Relaxed structures from a DFT study of the gas-phase reaction Si(OCH3)3(CH2CH2CH3) + cyclo[NHSiH2NHSiH2] → Si(OCH3)2(CH2CH2CH3)(cyclo[NSiH2NHSiH2]) + CH3OH; second reactant: a molecular model of a silazane ring of two Si, surface modeled: silicon nitride

They can include metastable forms and fragments. Learned potentials proposed many of the starting structures.

A free molecule (5 C, 18 H, 2 N, 2 O and 3 Si atoms, singlet), relaxed in ωB97X-D3(BJ):
30
pbc="F F F"
C -0.289 0.2 2.91
H 0.559 0.56 2.306
H 0.118 -0.233 3.837
H -0.893 1.08 3.191
C -1.131 -0.819 2.143
H -1.928 -1.202 2.804
H -0.504 -1.691 1.89
C -1.759 -0.258 0.857
H -2.42 -1.012 0.395
H -2.412 0.602 1.089
Si -0.536 0.244 -0.449
O 0.296 1.63 -0.104
C -0.36 2.853 0.171
H -1.173 3.05 -0.55
H -0.787 2.854 1.189
H 0.374 3.67 0.102
O -1.432 0.448 -1.813
C -0.818 0.799 -3.042
H -0.318 1.781 -2.977
H -1.595 0.85 -3.82
H -0.067 0.048 -3.342
N 0.732 -0.865 -0.661
Si 2.439 -0.607 -0.434
H 2.834 -0.205 0.941
H 3.067 0.343 -1.389
N 2.669 -2.286 -0.809
H 3.476 -2.876 -0.885
Si 0.976 -2.538 -1.039
H 0.56 -2.931 -2.413
H 0.322 -3.486 -0.095

The reactants' complex (6 C, 22 H, 2 N, 3 O and 3 Si atoms, singlet), relaxed in ωB97X-D3(BJ):
36
pbc="F F F"
C -3.256 -1.318 1.281
H -3.829 -1.109 2.198
H -2.721 -2.271 1.425
H -3.975 -1.462 0.458
C -2.275 -0.19 0.96
H -2.826 0.762 0.861
H -1.589 -0.053 1.812
C -1.455 -0.449 -0.312
H -0.878 -1.384 -0.212
H -2.124 -0.594 -1.18
Si -0.263 0.911 -0.692
O 0.86 1.146 0.48
C 0.746 2.03 1.584
H 0.151 2.918 1.321
H 0.275 1.517 2.439
H 1.758 2.346 1.88
O -1.01 2.365 -0.866
C -2.079 2.546 -1.779
H -2.959 1.944 -1.492
H -2.369 3.608 -1.772
H -1.785 2.269 -2.806
O 0.546 0.487 -2.055
C 1.582 1.311 -2.579
H 1.869 0.92 -3.566
H 2.463 1.299 -1.916
H 1.242 2.354 -2.695
N 2.809 -2.742 1.673
H 3.107 -3.231 2.494
Si 2.081 -1.177 1.417
H 2.971 -0.046 1.787
H 0.801 -1.015 2.158
N 1.983 -1.622 -0.252
H 1.66 -1.13 -1.066
Si 2.691 -3.176 0.008
H 3.98 -3.423 -0.698
H 1.817 -4.345 -0.297
